Relaxed structures from a DFT study of one He atom on free-standing graphene with a 21.8° tilt boundary of pentagons and heptagons

They can include metastable forms, forms that only their symmetry keeps from distorting, and reference structures, such as a clean host or a free molecule. Many lattices were held, and may come from another functional. Learned potentials proposed many of the starting structures, and made any amorphous part.

A sheet (96 C and 1 He atoms), relaxed in r2SCAN+rVV10:
97
Lattice="13.0581 0 0 0 19.3566 0 0 0 14" pbc="T T F"
C 1.504 0.001 4.522
C 2.892 0.001 4.528
C 8.033 0.001 4.522
C 9.42 0.001 4.529
C 5.098 0.719 4.524
C 11.627 0.719 4.526
C 3.744 1.106 4.526
C 10.273 1.106 4.527
C 0.95 1.386 4.518
C 7.479 1.386 4.517
C 6.085 1.712 4.516
C 12.614 1.712 4.518
C 3.258 2.377 4.516
C 9.787 2.377 4.517
C 1.843 2.52 4.513
C 8.372 2.52 4.512
C 5.61 3.086 4.509
C 12.139 3.086 4.51
C 4.216 3.413 4.507
C 10.745 3.413 4.508
C 1.384 3.869 4.503
C 7.913 3.869 4.503
C -0.001 4.162 4.501
C 6.528 4.162 4.5
C 3.743 4.739 4.497
C 10.272 4.739 4.497
C 2.32 4.941 4.495
C 8.849 4.941 4.495
C 6.064 5.518 4.491
C 12.593 5.518 4.491
C 4.679 5.811 4.489
C 11.209 5.811 4.489
C 1.847 6.266 4.484
C 8.376 6.266 4.484
C 0.453 6.594 4.483
C 6.982 6.594 4.482
C 4.22 7.16 4.479
C 10.749 7.16 4.479
C 2.805 7.303 4.475
C 9.334 7.303 4.475
C 6.507 7.968 4.474
C 13.036 7.968 4.475
C 5.113 8.294 4.474
C 11.642 8.294 4.475
C 2.319 8.574 4.465
C 8.848 8.574 4.465
C 0.965 8.961 4.466
C 7.494 8.961 4.466
C 3.171 9.679 4.463
C 4.559 9.679 4.469
C 9.701 9.679 4.463
C 11.088 9.679 4.469
C 0.965 10.397 4.466
C 7.494 10.397 4.466
C 2.319 10.784 4.464
C 8.848 10.784 4.464
C 5.113 11.064 4.474
C 11.642 11.064 4.474
C 6.507 11.39 4.474
C 13.036 11.39 4.474
C 2.805 12.055 4.475
C 9.334 12.055 4.475
C 4.22 12.198 4.479
C 10.749 12.198 4.479
C 0.453 12.764 4.482
C 6.982 12.764 4.482
C 1.847 13.092 4.484
C 8.376 13.092 4.483
C 4.679 13.547 4.488
C 11.209 13.547 4.489
C 6.064 13.84 4.49
C 12.593 13.84 4.491
C 2.32 14.417 4.495
C 8.849 14.417 4.495
C 3.743 14.619 4.496
C 10.272 14.619 4.497
C -0.001 15.196 4.501
C 6.528 15.196 4.5
C 1.384 15.489 4.503
C 7.913 15.489 4.502
C 4.216 15.944 4.507
C 10.745 15.945 4.508
C 5.61 16.272 4.508
C 12.139 16.272 4.51
C 1.843 16.838 4.513
C 8.372 16.838 4.512
C 3.258 16.981 4.516
C 9.787 16.981 4.517
C 6.085 17.646 4.516
C 12.614 17.646 4.519
C 0.95 17.972 4.518
C 7.479 17.972 4.517
C 3.744 18.252 4.526
C 10.273 18.252 4.528
C 5.098 18.639 4.524
C 11.627 18.639 4.527
He 12.298 19.317 9.537

A sheet (96 C and 1 He atoms), relaxed in r2SCAN+rVV10:
97
Lattice="13.0581 0 0 0 19.3566 0 0 0 14" pbc="T T F"
C 1.503 0 5.539
C 2.89 0 5.542
C 8.032 0 5.539
C 9.42 0 5.538
C 5.098 0.718 5.542
C 11.627 0.718 5.537
C 3.743 1.105 5.542
C 10.273 1.105 5.537
C 0.949 1.385 5.537
C 7.478 1.385 5.538
C 6.084 1.711 5.539
C 12.613 1.711 5.536
C 3.257 2.376 5.539
C 9.786 2.376 5.537
C 1.842 2.519 5.537
C 8.372 2.519 5.537
C 5.609 3.085 5.538
C 12.139 3.085 5.535
C 4.215 3.413 5.537
C 10.744 3.413 5.535
C 1.383 3.868 5.535
C 7.912 3.868 5.535
C 6.528 4.161 5.536
C 13.057 4.161 5.534
C 3.742 4.738 5.534
C 10.271 4.738 5.533
C 2.319 4.94 5.534
C 8.848 4.94 5.533
C 6.063 5.516 5.533
C 12.592 5.517 5.532
C 4.679 5.81 5.533
C 11.208 5.81 5.532
C 1.847 6.265 5.531
C 8.376 6.265 5.531
C 0.452 6.593 5.53
C 6.981 6.593 5.531
C 4.219 7.159 5.53
C 10.748 7.159 5.53
C 2.804 7.302 5.529
C 9.333 7.302 5.529
C 6.507 7.967 5.53
C 13.036 7.967 5.529
C 5.113 8.293 5.529
C 11.642 8.293 5.529
C 2.319 8.573 5.527
C 8.848 8.573 5.527
C 0.964 8.96 5.527
C 7.493 8.96 5.528
C 3.171 9.678 5.526
C 4.559 9.678 5.528
C 9.7 9.678 5.527
C 11.088 9.678 5.528
C 0.964 10.396 5.527
C 7.493 10.396 5.528
C 2.319 10.783 5.527
C 8.848 10.783 5.527
C 5.113 11.063 5.529
C 11.642 11.063 5.529
C 6.507 11.39 5.53
C 13.036 11.39 5.529
C 2.804 12.054 5.529
C 9.333 12.055 5.529
C 4.219 12.197 5.53
C 10.748 12.197 5.53
C 0.452 12.763 5.53
C 6.981 12.763 5.531
C 1.847 13.091 5.531
C 8.376 13.091 5.531
C 4.679 13.546 5.533
C 11.208 13.546 5.532
C 6.063 13.84 5.533
C 12.592 13.84 5.532
C 2.319 14.416 5.534
C 8.848 14.417 5.533
C 3.742 14.618 5.534
C 10.271 14.618 5.533
C 6.528 15.195 5.535
C 13.057 15.195 5.534
C 1.383 15.488 5.535
C 7.912 15.488 5.535
C 4.215 15.944 5.537
C 10.744 15.944 5.535
C 5.609 16.272 5.537
C 12.139 16.271 5.535
C 1.842 16.837 5.537
C 8.372 16.837 5.537
C 3.257 16.98 5.539
C 9.786 16.98 5.536
C 6.084 17.645 5.539
C 12.613 17.645 5.536
C 0.949 17.971 5.537
C 7.478 17.971 5.538
C 3.743 18.251 5.542
C 10.273 18.251 5.537
C 5.098 18.638 5.542
C 11.627 18.638 5.537
He 13.042 19.352 8.474

A sheet (96 C and 1 He atoms), relaxed in r2SCAN+rVV10:
97
Lattice="13.0581 0 0 0 19.3566 0 0 0 14" pbc="T T F"
He 12.941 0.004 5.499
C 1.383 3.868 8.447
C 7.912 3.868 8.446
C -0.001 4.161 8.442
C 6.528 4.161 8.441
C 3.743 4.738 8.432
C 10.272 4.738 8.434
C 2.32 4.94 8.43
C 8.849 4.939 8.43
C 6.064 5.516 8.42
C 12.592 5.516 8.422
C 4.679 5.81 8.415
C 11.208 5.81 8.417
C 1.847 6.265 8.407
C 8.376 6.265 8.406
C 0.452 6.593 8.404
C 6.982 6.593 8.402
C 4.22 7.158 8.395
C 10.749 7.158 8.396
C 2.805 7.301 8.388
C 9.334 7.301 8.388
C 6.507 7.966 8.385
C 13.036 7.966 8.387
C 5.113 8.293 8.385
C 11.642 8.293 8.387
C 2.319 8.572 8.367
C 8.848 8.572 8.366
C 0.964 8.96 8.371
C 7.493 8.96 8.369
C 3.171 9.678 8.363
C 4.559 9.678 8.375
C 9.7 9.678 8.362
C 11.088 9.678 8.376
C 0.964 10.396 8.371
C 7.493 10.396 8.368
C 2.319 10.783 8.367
C 8.848 10.783 8.365
C 5.113 11.063 8.385
C 11.642 11.063 8.386
C 6.507 11.389 8.384
C 13.036 11.389 8.387
C 2.805 12.054 8.387
C 9.334 12.054 8.386
C 4.22 12.197 8.394
C 10.749 12.197 8.395
C 0.452 12.763 8.403
C 6.982 12.763 8.401
C 1.847 13.09 8.405
C 8.376 13.091 8.404
C 4.679 13.546 8.414
C 11.208 13.546 8.415
C 6.064 13.839 8.418
C 12.592 13.839 8.42
C 2.32 14.416 8.428
C 8.849 14.416 8.427
C 3.743 14.618 8.431
C 10.272 14.618 8.432
C -0.001 15.194 8.441
C 6.528 15.195 8.439
C 1.383 15.488 8.445
C 7.912 15.488 8.444
C 1.503 0 8.485
C 2.891 -0.001 8.496
C 8.032 -0.001 8.486
C 9.42 -0.001 8.501
C 5.098 0.718 8.489
C 11.628 0.718 8.495
C 3.743 1.105 8.492
C 10.273 1.105 8.498
C 0.949 1.385 8.476
C 7.478 1.385 8.475
C 6.084 1.711 8.473
C 12.613 1.711 8.477
C 3.257 2.376 8.473
C 9.787 2.376 8.476
C 1.842 2.519 8.466
C 8.372 2.519 8.467
C 5.61 3.084 8.457
C 12.139 3.085 8.46
C 4.215 3.412 8.455
C 10.744 3.412 8.457
C 4.215 15.943 8.453
C 10.744 15.943 8.456
C 5.61 16.271 8.456
C 12.139 16.271 8.459
C 1.842 16.837 8.465
C 8.372 16.837 8.465
C 3.257 16.979 8.472
C 9.787 16.98 8.475
C 6.084 17.645 8.472
C 12.613 17.645 8.477
C 0.949 17.971 8.475
C 7.478 17.971 8.474
C 3.743 18.251 8.492
C 10.273 18.251 8.498
C 5.098 18.638 8.488
C 11.628 18.638 8.495
